Relaxed surfaces of CuNi2Al5 (R-3m)

Miller indices refer to the conventional cell with roughly a = 4.0 Å, c = 24.5 Å. A slab's termination, or an adsorbate's site, needn't be the most stable one. Unless it was free, the lattice is the bulk crystal's, which may come from another functional.

A (0001) slab (10 Al, 2 Cu and 4 Ni atoms), relaxed in r2SCAN with the first 8 atoms held:
16
Lattice="4.0062 0 0 -2.0031 3.4695 0 0 0 29.145" pbc="T T F"
Al 0 0 5.979
Cu 0 2.313 6.704
Al 2.003 1.156 7.651
Al 0 2.313 9.172
Ni 2.003 1.156 10.143
Al 0 0 10.874
Ni 0 2.313 11.606
Al 2.003 1.156 12.557
Al 0 2.313 14.09
Cu 2.003 1.156 15.009
Al 0 0 15.932
Al 2.003 1.156 17.49
Ni 0 0 18.386
Al 0 2.313 19.221
Ni 2.003 1.156 19.902
Al 0 0 20.794

A (0001) slab with F added as an adsorbate (30 Al, 6 Cu, 1 F and 12 Ni atoms), relaxed in r2SCAN with the first 24 atoms held:
49
Lattice="0 6.9389 0 -6.0093 3.4695 0 0 0 29.145" pbc="T T F"
Al 0 0 5.979
Al -2.003 3.469 5.979
Al -4.006 6.939 5.979
Cu -4.006 2.313 6.704
Cu 0 2.313 6.704
Cu -2.003 5.782 6.704
Al -2.003 1.156 7.651
Al -4.006 4.626 7.651
Al 0 4.626 7.651
Al -4.006 2.313 9.172
Al 0 2.313 9.172
Al -2.003 5.782 9.172
Ni -2.003 1.156 10.143
Ni -4.006 4.626 10.143
Ni 0 4.626 10.143
Al 0 0 10.874
Al -2.003 3.469 10.874
Al -4.006 6.939 10.874
Ni -4.006 2.313 11.606
Ni 0 2.313 11.606
Ni -2.003 5.782 11.606
Al -2.003 1.156 12.557
Al -4.006 4.626 12.557
Al 0 4.626 12.557
Al -4.003 2.311 14.093
Al 0 2.317 14.093
Al -2.007 5.78 14.093
Cu -1.995 1.152 15.005
Cu -4.014 4.621 15.005
Cu 0 4.635 15.005
Al 0 0 15.944
Al -2.003 3.469 15.9
Al -4.006 6.939 15.9
Al -2.006 1.158 17.474
Al -4.004 4.627 17.474
Al 0 4.623 17.474
Ni -2.003 3.469 18.343
Ni -4.006 6.939 18.343
Ni 0 0 18.461
Al -4.011 2.316 19.24
Al 0 2.308 19.24
Al -1.998 5.785 19.24
Ni -2.018 1.165 19.839
Ni -3.991 4.635 19.839
Ni 0 4.608 19.839
Al -2.003 3.469 20.767
Al -4.006 6.939 20.767
Al 0 0 20.949
F 0 0 22.605

A (0001) slab with F added as an adsorbate (30 Al, 6 Cu, 1 F and 12 Ni atoms), relaxed in r2SCAN with the first 24 atoms held:
49
Lattice="0 6.9389 0 -6.0093 3.4695 0 0 0 29.145" pbc="T T F"
Al 0 0 5.854
Al -2.003 3.469 5.854
Al -4.006 6.939 5.854
Ni -2.003 1.156 6.746
Ni -4.006 4.626 6.746
Ni 0 4.626 6.746
Al -4.006 2.313 7.427
Al 0 2.313 7.427
Al -2.003 5.782 7.427
Ni 0 0 8.263
Ni -2.003 3.469 8.263
Ni -4.006 6.939 8.263
Al -2.003 1.156 9.157
Al -4.006 4.626 9.157
Al 0 4.626 9.157
Al 0 0 10.717
Al -2.003 3.469 10.717
Al -4.006 6.939 10.717
Cu -2.003 1.156 11.637
Cu -4.006 4.626 11.637
Cu 0 4.626 11.637
Al -4.006 2.313 12.557
Al 0 2.313 12.557
Al -2.003 5.782 12.557
Al -2.002 1.156 14.091
Al -4.007 4.625 14.091
Al 0 4.627 14.091
Ni -4.006 2.313 15.036
Ni 0 2.313 15.036
Ni -2.003 5.782 15.036
Al 0 0 15.761
Al -2.003 3.469 15.763
Al -4.006 6.939 15.763
Ni -1.996 1.152 16.498
Ni -4.013 4.622 16.498
Ni 0 4.634 16.498
Al -3.992 2.305 17.438
Al 0 2.329 17.439
Al -2.017 5.774 17.438
Al -1.973 1.138 19.006
Al -4.037 4.608 19.006
Al 0 4.661 19.006
Cu -4.001 2.31 19.874
Cu 0 2.318 19.874
Cu -2.008 5.779 19.874
Al -2.003 3.469 20.595
Al -4.006 6.938 20.595
Al 0 6.938 20.821
F 0 6.935 22.48

A (10-14) slab (15 Al, 3 Cu and 6 Ni atoms), relaxed in r2SCAN:
24
Lattice="4.0062 0 0 0 9.4746 0 0 0 22.5899" pbc="T T F"
Al 0 2.375 7.354
Ni 2.003 3.606 7.772
Al 2.003 8.133 7.949
Al 0 4.933 8.111
Cu 0 0.031 8.262
Al 2.003 1.351 8.768
Ni 2.003 5.962 8.936
Al 0 7.334 9.511
Al 2.003 3.853 10.116
Ni 0 5.209 10.614
Al 0 0.319 10.742
Cu 2.003 1.694 11.295
Al 2.003 6.431 11.295
Al 0 3.069 11.848
Ni 0 7.653 11.976
Al 2.003 9.01 12.474
Al 0 5.529 13.079
Ni 2.003 6.901 13.654
Al 2.003 2.037 13.822
Cu 0 3.357 14.328
Al 0 7.93 14.479
Al 2.003 4.729 14.641
Ni 2.003 9.256 14.817
Al 0 1.013 15.236

A (10-14) slab with F added as an adsorbate (30 Al, 6 Cu, 1 F and 12 Ni atoms), relaxed in r2SCAN with the first 26 atoms held:
49
Lattice="8.0124 0 0 0 9.4746 0 0 0 22.5899" pbc="T T F"
Al 0 2.375 6.104
Al 4.006 2.375 6.104
Ni 2.003 3.606 6.522
Ni 6.009 3.606 6.522
Al 2.003 8.133 6.699
Al 6.009 8.133 6.699
Al 0 4.933 6.861
Al 4.006 4.933 6.861
Cu 0 0.031 7.012
Cu 4.006 0.031 7.012
Al 2.003 1.351 7.518
Al 6.009 1.351 7.518
Ni 2.003 5.962 7.686
Ni 6.009 5.962 7.686
Al 0 7.334 8.261
Al 4.006 7.334 8.261
Al 2.003 3.853 8.866
Al 6.009 3.853 8.866
Ni 0 5.209 9.364
Ni 4.006 5.209 9.364
Al 0 0.319 9.492
Al 4.006 0.319 9.492
Cu 2.003 1.694 10.045
Cu 6.009 1.694 10.045
Al 2.003 6.431 10.045
Al 6.009 6.431 10.045
Al 0 3.076 10.581
Al 4.006 3.063 10.582
Ni 0 7.657 10.721
Ni 4.006 7.653 10.723
Al 2.009 9.004 11.21
Al 6.003 9.004 11.21
Al 0 5.545 11.829
Al 4.006 5.527 11.818
Ni 2.002 6.894 12.397
Ni 6.011 6.894 12.397
Al 1.944 1.988 12.596
Al 6.068 1.988 12.596
Cu 4.006 3.323 13.04
Cu 0 3.367 13.05
Al 4.006 7.893 13.239
Al 0 7.971 13.205
Al 2.009 4.715 13.352
Al 6.003 4.715 13.352
Ni 2.011 9.233 13.546
Ni 6.001 9.233 13.546
Al 4.006 0.981 13.937
Al 0 1.002 14.308
F 0 1.427 15.917

A (11-20) slab (25 Al, 5 Cu and 10 Ni atoms), relaxed in r2SCAN:
40
Lattice="6.9389 0 0 2.313 8.2685 0 0 0 22.1524" pbc="T T F"
Al 4.626 4.134 7.034
Cu 0 0 7.071
Al 2.302 0.992 7.145
Al 6.995 2.48 7.077
Ni 2.308 3.424 7.149
Ni 6.944 4.844 7.149
Al 2.257 5.789 7.077
Al 6.95 7.277 7.145
Al 5.78 0.927 9.045
Al 3.472 7.341 9.045
Cu 3.469 0 9.075
Al 3.471 2.479 9.067
Ni 5.767 3.374 9.095
Al 1.156 4.134 9.091
Ni 3.485 4.895 9.095
Al 5.781 5.789 9.067
Cu 0 0 11.076
Al 2.306 0.935 11.076
Al 6.941 2.445 11.076
Ni 2.32 3.409 11.076
Al 4.626 4.134 11.076
Ni 6.931 4.86 11.076
Al 2.311 5.824 11.076
Al 6.946 7.333 11.076
Cu 3.469 0 13.077
Al 5.78 0.927 13.107
Al 3.471 2.479 13.085
Ni 5.767 3.374 13.057
Al 1.156 4.134 13.061
Ni 3.485 4.895 13.057
Al 5.781 5.789 13.085
Al 3.472 7.341 13.107
Al 2.302 0.992 15.007
Ni 2.308 3.424 15.004
Ni 6.944 4.844 15.004
Al 6.95 7.277 15.007
Cu 0 0 15.081
Al 6.995 2.48 15.075
Al 4.626 4.134 15.119
Al 2.257 5.789 15.075

A (11-20) slab with F added as an adsorbate (25 Al, 5 Cu, 1 F and 10 Ni atoms), relaxed in r2SCAN with the first 24 atoms held:
41
Lattice="6.9389 0 0 2.313 8.2685 0 0 0 22.1524" pbc="T T F"
Cu 0 0 5.821
Al 6.995 2.48 5.827
Al 4.626 4.134 5.784
Al 2.257 5.789 5.827
Al 2.302 0.992 5.895
Ni 2.308 3.424 5.899
Ni 6.944 4.844 5.899
Al 6.95 7.277 5.895
Cu 3.469 0 7.825
Al 5.78 0.927 7.795
Al 3.471 2.479 7.817
Ni 5.767 3.374 7.845
Al 1.156 4.134 7.841
Ni 3.485 4.895 7.845
Al 5.781 5.789 7.817
Al 3.472 7.341 7.795
Cu 0 0 9.826
Al 2.306 0.935 9.826
Al 6.941 2.445 9.826
Ni 2.32 3.409 9.826
Al 4.626 4.134 9.826
Ni 6.931 4.86 9.826
Al 2.311 5.824 9.826
Al 6.946 7.333 9.826
Cu 3.469 0 11.777
Ni 5.776 3.378 11.808
Al 1.156 4.134 11.807
Ni 3.476 4.89 11.808
Al 5.749 0.926 11.861
Al 3.477 2.468 11.852
Al 5.775 5.8 11.852
Al 3.502 7.342 11.861
Cu 0 0 13.793
Al 2.32 0.966 13.79
Al 7.002 2.477 13.83
Ni 2.302 3.424 13.752
Ni 6.95 4.845 13.752
Al 2.249 5.792 13.83
Al 6.932 7.303 13.79
Al 4.626 4.134 13.868
F 3.469 0 14.869
